Relaxed structures from a DFT study of W at the coincidence interface of Ru(0001) with β-Si3N4(0001)

They can include metastable forms and reference structures, such as a clean host or a free molecule. Learned potentials proposed many of the starting structures, and made any amorphous part.

A slab (N96Ru149Si72W), relaxed in r2SCAN with the first 67 atoms held:
318
Lattice="13.5215 0 0 -6.7608 11.71 0 0 0 35.77" pbc="T T F"
N 11.282 1.07 15.294
N 2.063 1.39 15.295
N 6.953 1.432 15.294
N 4.525 4.998 15.295
N 0.169 5.326 15.295
N 8.827 5.316 15.28
N -2.257 8.893 15.28
N 2.044 9.211 15.294
N 6.948 9.215 15.28
Si 5.221 1.648 15.429
Si -1.186 2.462 15.429
Si 9.543 3.704 15.356
Si -1.563 5.524 15.421
Si 5.563 6.399 15.421
Si 2.723 7.604 15.429
Si 5.194 9.401 15.356
Si -1.219 10.318 15.356
Si -4.003 11.5 15.421
N 4.496 0.027 15.486
N -2.228 3.9 15.486
N 4.488 7.787 15.486
N 9.013 0.001 16.692
Si 10.805 0.17 16.692
Si 7.971 1.469 16.692
N 8.974 2.833 16.679
N 2.252 3.904 16.69
Si 8.375 6.158 16.708
N -4.508 7.808 16.66
Si -2.761 8.08 16.708
Si 7.904 9.185 16.708
Si 1.502 10.075 16.692
N -0.181 10.261 16.679
N 4.724 10.329 16.679
Si 1.597 2.174 16.758
N -0.166 2.264 16.848
N 4.882 2.631 16.848
Si 4.079 4.202 16.758
Si 1.082 5.337 16.758
N 2.041 6.818 16.848
N -2.109 6.414 16.856
N 6.606 6.427 16.856
N -4.501 10.583 16.856
Ru -3.128 5.488 18.645
Ru 6.313 7.772 18.645
Ru -3.189 10.163 18.645
Ru 2.24 0.791 18.666
Ru -0.457 0.888 18.69
Ru 6.22 3.066 18.69
Ru 9.002 3.11 18.708
Ru 4.955 5.45 18.666
Ru 7.588 5.405 18.734
Ru -0.438 5.472 18.666
Ru -1.716 7.775 18.734
Ru 0.995 7.76 18.69
Ru -0.434 10.147 18.708
Ru -5.877 10.243 18.734
Ru 4.95 10.166 18.708
Ru 4.944 0.763 18.763
Ru 3.578 3.05 18.85
Ru -1.814 3.144 18.763
Ru 0.849 3.183 18.85
Ru 2.329 5.48 18.85
Ru -4.508 7.808 18.815
Ru 3.627 7.806 18.763
Ru 7.614 0.785 18.866
Ru 10.392 0.82 18.866
Ru 2.272 10.108 18.866
N 4.504 0.002 6.5
N -2.253 3.906 6.5
N 4.506 7.806 6.5
N 11.256 1.064 6.7
N 2.05 1.436 6.706
N 6.972 1.412 6.7
N 4.492 4.963 6.706
N 0.216 5.314 6.706
N 8.81 5.338 6.694
N -2.268 8.867 6.694
N 2.051 9.238 6.7
N 6.976 9.219 6.694
Si 2.808 0.046 6.945
Si 5.39 1.449 6.945
Si 12.079 2.415 6.945
Si 9.569 3.949 6.933
Si -1.367 5.352 6.945
Si 5.316 6.315 6.945
Si 2.81 7.849 6.945
Si 5.393 9.256 6.933
Si -1.444 10.219 6.934
Si 10.762 0.187 8.049
Si 7.978 1.423 8.049
Si 8.298 6.202 8.045
Si -2.76 7.992 8.045
Si 7.98 9.23 8.045
Si 1.539 10.103 8.049
N 9.013 0.001 8.077
Si 1.538 2.299 8.058
N 9.059 2.851 8.14
N 2.252 3.905 8.087
Si 4.001 4.089 8.058
Si 1.219 5.327 8.058
N -4.508 7.808 8.071
N 4.698 10.247 8.14
N -0.238 10.326 8.14
N 4.696 2.439 8.155
N -0.238 2.521 8.155
N -2.063 6.343 8.151
N 6.522 6.423 8.151
N 2.3 6.753 8.155
N -4.462 10.658 8.151
N 4.505 0.001 9.553
N 11.294 1.004 9.569
N 1.978 1.429 9.576
N 7.005 1.475 9.569
Si 5.248 1.623 9.623
Si -1.221 2.451 9.623
Si 9.491 3.737 9.606
N -2.255 3.905 9.553
N 4.534 4.905 9.576
N 8.739 5.333 9.563
N 0.245 5.38 9.576
Si -1.512 5.526 9.621
Si 5.539 6.354 9.621
Si 2.731 7.639 9.623
N 4.507 7.807 9.553
N -2.228 8.808 9.563
N 1.98 9.235 9.569
N 7.007 9.283 9.562
Si 5.249 9.43 9.606
Si -1.222 10.257 9.606
Si -4.031 11.544 9.621
N 9.013 0.001 11.019
Si 10.769 0.186 11.005
Si 7.976 1.429 11.005
Si 1.534 2.293 11.014
N -0.229 2.47 11.05
N 4.736 2.473 11.05
N 9.011 2.868 11.027
N 2.252 3.905 11.025
Si 4.007 4.088 11.014
Si 1.216 5.333 11.014
Si 8.294 6.198 10.998
N -2.024 6.376 11.047
N 6.531 6.372 11.047
N 2.251 6.771 11.05
N -4.508 7.808 11.005
Si -2.755 7.99 10.998
Si 7.979 9.236 10.998
Si 1.534 10.099 11.005
N -0.229 10.276 11.027
N 4.736 10.279 11.027
N -4.511 10.676 11.046
N 8.771 5.327 12.44
N -2.239 8.839 12.44
N 2.007 9.226 12.45
N 6.986 9.258 12.44
N 4.503 0.003 12.497
N 11.289 1.031 12.45
N 2.009 1.422 12.459
N 6.984 1.457 12.45
Si 5.223 1.619 12.501
Si -1.212 2.475 12.501
Si 9.512 3.72 12.467
N -2.252 3.906 12.497
N 4.525 4.935 12.458
N 0.224 5.357 12.459
Si -1.535 5.52 12.497
Si 5.546 6.377 12.497
Si 2.747 7.62 12.501
N 4.506 7.804 12.497
Si 5.224 9.419 12.467
Si -1.218 10.284 12.467
Si -4.014 11.527 12.497
N 9.013 0.001 13.917
Si 10.776 0.182 13.882
Si 7.976 1.437 13.882
Si 1.538 2.287 13.895
N -0.219 2.464 13.943
N 4.735 2.485 13.943
N 9.019 2.868 13.894
N 2.252 3.905 13.923
Si 4.011 4.094 13.895
Si 1.209 5.333 13.895
Si 8.296 6.196 13.873
N -2.031 6.381 13.94
N 6.539 6.376 13.94
N 2.241 6.765 13.943
N -4.508 7.808 13.895
Si -2.754 7.993 13.873
Si 7.975 9.235 13.873
Si 1.528 10.094 13.882
N -0.233 10.283 13.894
N 4.732 10.273 13.894
N -4.511 10.667 13.94
Ru 0.914 1.539 20.807
Ru 3.59 1.502 20.829
Ru 6.285 1.565 20.815
Ru 11.733 1.576 20.816
Ru -0.496 3.942 20.828
Ru 4.968 3.925 20.807
Ru 7.649 3.886 20.796
Ru 10.34 3.918 20.77
Ru 0.874 6.242 20.807
Ru 9.007 6.203 20.797
Ru 3.66 6.261 20.829
Ru -3.116 8.603 20.792
Ru -0.434 8.584 20.794
Ru 2.259 8.563 20.817
Ru 4.985 8.6 20.769
Ru 7.627 8.611 20.792
Ru -1.806 10.896 20.768
Ru 6.303 10.945 20.794
Ru 8.991 1.579 20.887
Ru 2.252 3.901 20.853
Ru -1.828 6.237 20.871
Ru 6.312 6.272 20.872
Ru -4.489 10.912 20.87
Ru 0.894 10.898 20.888
Ru 3.634 10.936 20.889
Ru 2.248 0.773 22.944
Ru 0.882 3.119 22.949
Ru 3.618 3.112 22.948
Ru -0.454 5.471 22.943
Ru 2.256 5.483 22.946
Ru 4.962 5.465 22.943
Ru 7.664 5.462 22.939
Ru 10.347 5.46 22.944
Ru -1.802 7.811 22.941
Ru 6.311 7.825 22.947
Ru -3.143 10.143 22.946
Ru 7.655 10.152 22.94
Ru 4.962 0.765 22.964
Ru 7.646 0.776 22.959
Ru 10.368 0.796 22.959
Ru 13.065 0.784 22.953
Ru 6.305 3.117 22.953
Ru 9.012 3.144 22.954
Ru 11.703 3.128 22.963
Ru -4.509 7.808 22.957
Ru 0.906 7.81 22.954
Ru 3.616 7.82 22.966
Ru -0.47 10.138 22.955
Ru 2.265 10.141 22.96
Ru 4.975 10.14 22.956
Ru 0.902 1.562 25.109
Ru 3.602 1.56 25.107
Ru 6.306 1.562 25.114
Ru 9.011 1.563 25.117
Ru 11.722 1.559 25.115
Ru -0.452 3.905 25.108
Ru 2.252 3.903 25.086
Ru 4.955 3.905 25.11
Ru 7.665 3.9 25.099
Ru 10.356 3.901 25.104
Ru 0.9 6.241 25.112
Ru 3.605 6.241 25.11
Ru 9.011 6.245 25.107
Ru -1.806 6.252 25.108
Ru 6.31 6.255 25.108
Ru -3.148 8.583 25.093
Ru -0.456 8.582 25.11
Ru 2.25 8.58 25.118
Ru 4.963 8.586 25.116
Ru 7.654 8.586 25.093
Ru -4.507 10.922 25.115
Ru -1.805 10.924 25.113
Ru 0.901 10.925 25.119
Ru 3.605 10.927 25.119
Ru 6.311 10.929 25.109
Ru -0.448 0.779 27.243
Ru 2.252 0.777 27.233
Ru 4.954 0.777 27.245
Ru 7.661 0.778 27.243
Ru 10.364 0.778 27.243
Ru 0.898 3.121 27.237
Ru 3.606 3.12 27.237
Ru 6.307 3.119 27.247
Ru 11.717 3.118 27.25
Ru -0.451 5.462 27.234
Ru 2.253 5.461 27.237
Ru 4.956 5.462 27.234
Ru 7.661 5.462 27.244
Ru 10.364 5.462 27.247
Ru -3.155 10.144 27.241
Ru -0.453 10.142 27.245
Ru 2.252 10.144 27.244
Ru 4.959 10.145 27.245
Ru 7.66 10.145 27.238
Ru 9.011 3.12 27.254
Ru -1.808 7.804 27.255
Ru 0.897 7.8 27.252
Ru 3.608 7.802 27.254
Ru 6.312 7.805 27.258
Ru 9.013 7.802 27.26
Ru 11.723 1.549 29.29
Ru 0.903 1.565 29.285
Ru 3.601 1.56 29.283
Ru 6.305 1.552 29.29
Ru 9.012 1.559 29.297
Ru -0.454 3.899 29.284
Ru 2.253 3.895 29.276
Ru 4.956 3.898 29.283
Ru 7.658 3.879 29.299
Ru 10.368 3.88 29.3
Ru -1.786 6.249 29.307
Ru 0.91 6.24 29.29
Ru 3.599 6.242 29.29
Ru 6.289 6.249 29.307
W 9.012 6.244 29.288
Ru -3.142 8.598 29.304
Ru -0.455 8.585 29.298
Ru 2.25 8.586 29.29
Ru 4.96 8.585 29.299
Ru 7.647 8.598 29.303
Ru -4.509 10.927 29.289
Ru -1.801 10.931 29.29
Ru 0.904 10.924 29.289
Ru 3.6 10.925 29.29
Ru 6.306 10.931 29.289

A slab (N96Ru150Si72W), relaxed in r2SCAN with the first 67 atoms held:
319
Lattice="13.5215 0 0 -6.7608 11.71 0 0 0 35.77" pbc="T T F"
N 11.282 1.07 15.294
N 2.063 1.39 15.295
N 6.953 1.432 15.294
N 4.525 4.998 15.295
N 0.169 5.326 15.295
N 8.827 5.316 15.28
N -2.257 8.893 15.28
N 2.044 9.211 15.294
N 6.948 9.215 15.28
Si 5.221 1.648 15.429
Si -1.186 2.462 15.429
Si 9.543 3.704 15.356
Si -1.563 5.524 15.421
Si 5.563 6.399 15.421
Si 2.723 7.604 15.429
Si 5.194 9.401 15.356
Si -1.219 10.318 15.356
Si -4.003 11.5 15.421
N 4.496 0.027 15.486
N -2.228 3.9 15.486
N 4.488 7.787 15.486
N 9.013 0.001 16.692
Si 10.805 0.17 16.692
Si 7.971 1.469 16.692
N 8.974 2.833 16.679
N 2.252 3.904 16.69
Si 8.375 6.158 16.708
N -4.508 7.808 16.66
Si -2.761 8.08 16.708
Si 7.904 9.185 16.708
Si 1.502 10.075 16.692
N -0.181 10.261 16.679
N 4.724 10.329 16.679
Si 1.597 2.174 16.758
N -0.166 2.264 16.848
N 4.882 2.631 16.848
Si 4.079 4.202 16.758
Si 1.082 5.337 16.758
N 2.041 6.818 16.848
N -2.109 6.414 16.856
N 6.606 6.427 16.856
N -4.501 10.583 16.856
Ru -3.128 5.488 18.645
Ru 6.313 7.772 18.645
Ru -3.189 10.163 18.645
Ru 2.24 0.791 18.666
Ru -0.457 0.888 18.69
Ru 6.22 3.066 18.69
Ru 9.002 3.11 18.708
Ru 4.955 5.45 18.666
Ru 7.588 5.405 18.734
Ru -0.438 5.472 18.666
Ru -1.716 7.775 18.734
Ru 0.995 7.76 18.69
Ru -0.434 10.147 18.708
Ru -5.877 10.243 18.734
Ru 4.95 10.166 18.708
Ru 4.944 0.763 18.763
Ru 3.578 3.05 18.85
Ru -1.814 3.144 18.763
Ru 0.849 3.183 18.85
Ru 2.329 5.48 18.85
Ru -4.508 7.808 18.815
Ru 3.627 7.806 18.763
Ru 7.614 0.785 18.866
Ru 10.392 0.82 18.866
Ru 2.272 10.108 18.866
N 4.407 0.036 6.468
N 11.278 3.862 6.518
N 4.525 7.808 6.476
W 6.909 11.305 6.532
Si 5.174 9.509 6.574
Si -4.186 11.512 6.58
N 6.922 1.417 6.711
N 4.52 4.965 6.713
N 0.213 5.274 6.684
N 8.825 5.332 6.691
N -2.28 8.9 6.699
N 2.089 9.232 6.682
N 11.796 0.899 6.78
N 1.569 1.214 6.828
Si 5.331 1.424 6.947
Si 9.576 3.943 6.943
Si -1.365 5.346 6.941
Si 2.844 7.835 6.919
N 6.93 9.432 6.883
Si -1.496 10.284 6.919
Si -1.309 2.473 7.005
Si 5.304 6.345 6.954
N 9.063 0.036 7.99
Si 7.963 1.42 8.031
N 2.261 3.885 8.045
Si 1.224 5.318 8.04
Si 8.292 6.182 8.048
Si -2.744 8 8.035
Si 1.557 10.115 8.008
Si 10.828 0.159 8.078
Si 1.503 2.305 8.133
N 9.095 2.825 8.128
Si 4.012 4.091 8.053
N -2.055 6.343 8.136
N 6.532 6.451 8.143
N 2.293 6.748 8.129
N 9.024 7.779 8.063
N -0.237 10.352 8.103
N 4.644 2.422 8.15
Si 8.026 9.188 8.181
N 4.674 10.234 8.158
N -4.515 10.656 8.162
N -0.224 2.679 8.273
N 4.489 7.792 9.542
N 1.973 9.246 9.541
N -2.253 11.699 9.537
N 11.302 1.033 9.569
N 1.995 1.437 9.597
N 7.005 1.476 9.556
Si 5.235 1.612 9.613
Si 9.487 3.736 9.614
N 11.249 3.93 9.577
N 4.541 4.901 9.57
N 8.723 5.32 9.559
N 0.251 5.394 9.564
Si -1.505 5.541 9.621
Si 5.536 6.36 9.617
Si 2.719 7.641 9.602
N -2.223 8.805 9.553
N 6.994 9.224 9.604
Si 5.232 9.408 9.572
Si -1.211 10.258 9.586
Si -4.033 11.543 9.589
Si -1.234 2.497 9.683
N 9.017 0.001 10.991
Si 10.775 0.178 11.003
Si 7.973 1.427 10.998
Si 1.542 2.299 11.034
N 4.737 2.469 11.042
N 9.009 2.865 11.025
N 2.254 3.911 11.013
Si 4.013 4.087 11.009
Si 1.217 5.342 11.009
Si 8.288 6.197 11
N -2.018 6.383 11.044
N 6.529 6.37 11.043
N 2.243 6.781 11.037
N -4.505 7.806 11.001
Si -2.751 7.994 10.998
Si 7.978 9.236 11.028
Si 1.534 10.097 10.99
N -0.227 10.276 11.014
N 4.745 10.275 11.014
N -4.514 10.68 11.039
N -0.225 2.481 11.083
N 11.288 1.029 12.448
N 6.985 1.453 12.444
N 8.77 5.327 12.437
N -2.238 8.841 12.437
N 2.007 9.229 12.438
N 4.505 0.003 12.489
N 2.014 1.424 12.466
Si 5.223 1.618 12.497
Si -1.214 2.474 12.523
Si 9.51 3.72 12.469
N -2.253 3.906 12.5
N 4.525 4.934 12.454
N 0.224 5.359 12.453
Si -1.534 5.521 12.497
Si 5.544 6.378 12.495
Si 2.747 7.623 12.493
N 4.506 7.805 12.49
N 6.986 9.258 12.456
Si 5.223 9.422 12.461
Si -1.215 10.286 12.46
Si -4.012 11.524 12.491
N 9.012 0 13.907
Si 10.774 0.179 13.884
Si 7.974 1.435 13.882
Si 1.54 2.289 13.902
N 4.737 2.485 13.939
N 9.017 2.867 13.892
N 2.252 3.907 13.918
Si 4.012 4.095 13.895
Si 1.209 5.336 13.894
Si 8.296 6.196 13.874
N -2.03 6.382 13.937
N 6.538 6.375 13.937
N 2.241 6.768 13.936
N -4.507 7.808 13.892
Si -2.752 7.995 13.873
Si 7.978 9.237 13.882
Si 1.528 10.092 13.879
N -0.233 10.282 13.888
N 4.73 10.272 13.891
N -4.508 10.667 13.937
N -0.217 2.465 13.952
Ru 0.914 1.538 20.808
Ru 3.59 1.502 20.829
Ru 6.286 1.565 20.815
Ru 11.733 1.576 20.816
Ru -0.495 3.942 20.829
Ru 4.968 3.925 20.808
Ru 7.648 3.887 20.795
Ru 10.34 3.92 20.768
Ru 0.873 6.242 20.807
Ru 9.008 6.202 20.79
Ru 3.66 6.261 20.828
Ru -3.118 8.603 20.791
Ru -0.434 8.584 20.795
Ru 2.259 8.563 20.817
Ru 4.985 8.6 20.769
Ru 7.627 8.61 20.791
Ru -1.807 10.896 20.767
Ru 6.304 10.945 20.794
Ru 8.991 1.58 20.888
Ru 2.252 3.902 20.854
Ru -1.828 6.235 20.871
Ru 6.312 6.271 20.871
Ru -4.49 10.912 20.87
Ru 0.894 10.898 20.888
Ru 3.634 10.936 20.889
Ru 2.248 0.774 22.945
Ru 0.883 3.118 22.949
Ru 3.617 3.111 22.948
Ru -0.456 5.472 22.944
Ru 2.256 5.483 22.948
Ru 4.963 5.466 22.944
Ru 7.664 5.462 22.939
Ru 10.348 5.46 22.947
Ru -1.802 7.812 22.94
Ru 6.311 7.825 22.947
Ru -3.144 10.14 22.947
Ru 7.656 10.149 22.94
Ru 4.962 0.765 22.965
Ru 7.645 0.777 22.958
Ru 10.369 0.796 22.958
Ru 13.065 0.784 22.954
Ru 6.306 3.118 22.953
Ru 9.012 3.145 22.954
Ru 11.701 3.128 22.964
Ru 0.906 7.809 22.953
Ru 3.616 7.819 22.965
Ru 9.013 7.807 22.959
Ru -0.471 10.138 22.955
Ru 2.265 10.141 22.958
Ru 4.976 10.14 22.955
Ru 0.903 1.562 25.111
Ru 3.601 1.56 25.109
Ru 6.306 1.563 25.114
Ru 9.011 1.561 25.114
Ru 11.721 1.561 25.115
Ru -0.451 3.904 25.109
Ru 2.252 3.902 25.088
Ru 4.954 3.904 25.111
Ru 7.658 3.904 25.107
Ru 10.361 3.906 25.112
Ru -1.807 6.244 25.115
Ru 0.899 6.24 25.111
Ru 3.606 6.241 25.11
Ru 6.31 6.247 25.114
Ru 9.01 6.243 25.103
Ru -3.155 8.584 25.102
Ru -0.453 8.583 25.107
Ru 2.25 8.58 25.114
Ru 4.96 8.588 25.113
Ru 7.661 8.588 25.102
Ru -4.507 10.924 25.116
Ru -1.806 10.923 25.113
Ru 0.901 10.925 25.115
Ru 3.605 10.928 25.116
Ru 6.311 10.928 25.109
Ru -0.449 0.778 27.248
Ru 2.252 0.778 27.237
Ru 4.955 0.776 27.25
Ru 7.661 0.778 27.24
Ru 10.364 0.778 27.241
Ru 0.9 3.12 27.241
Ru 3.604 3.119 27.241
Ru 6.307 3.121 27.248
Ru 9.011 3.121 27.241
Ru -0.453 5.461 27.237
Ru 2.252 5.462 27.24
Ru 4.956 5.462 27.236
Ru 7.662 5.463 27.239
Ru 10.362 5.464 27.242
Ru -1.807 7.804 27.24
Ru 0.898 7.802 27.249
Ru 6.311 7.805 27.242
Ru -3.157 10.142 27.242
Ru -0.452 10.143 27.241
Ru 2.252 10.145 27.242
Ru 4.958 10.147 27.241
Ru 7.661 10.143 27.24
Ru 11.716 3.121 27.251
Ru 3.606 7.803 27.251
Ru 9.013 7.804 27.253
Ru 0.899 1.562 29.289
Ru 3.604 1.557 29.288
Ru 6.309 1.56 29.288
Ru 9.012 1.558 29.288
Ru 11.718 1.557 29.288
Ru -0.453 3.9 29.288
Ru 2.253 3.9 29.281
Ru 4.953 3.898 29.288
Ru 7.662 3.901 29.287
Ru 10.363 3.902 29.288
Ru -1.804 6.242 29.293
Ru 0.903 6.241 29.288
Ru 3.604 6.243 29.288
Ru 6.307 6.242 29.293
Ru 9.012 6.242 29.29
Ru -3.156 8.584 29.29
Ru -0.454 8.585 29.288
Ru 2.25 8.582 29.288
Ru 4.96 8.585 29.288
Ru 7.66 8.584 29.29
Ru -4.509 10.928 29.294
Ru -1.806 10.924 29.288
Ru 0.901 10.927 29.288
Ru 3.603 10.927 29.289
Ru 6.31 10.924 29.287
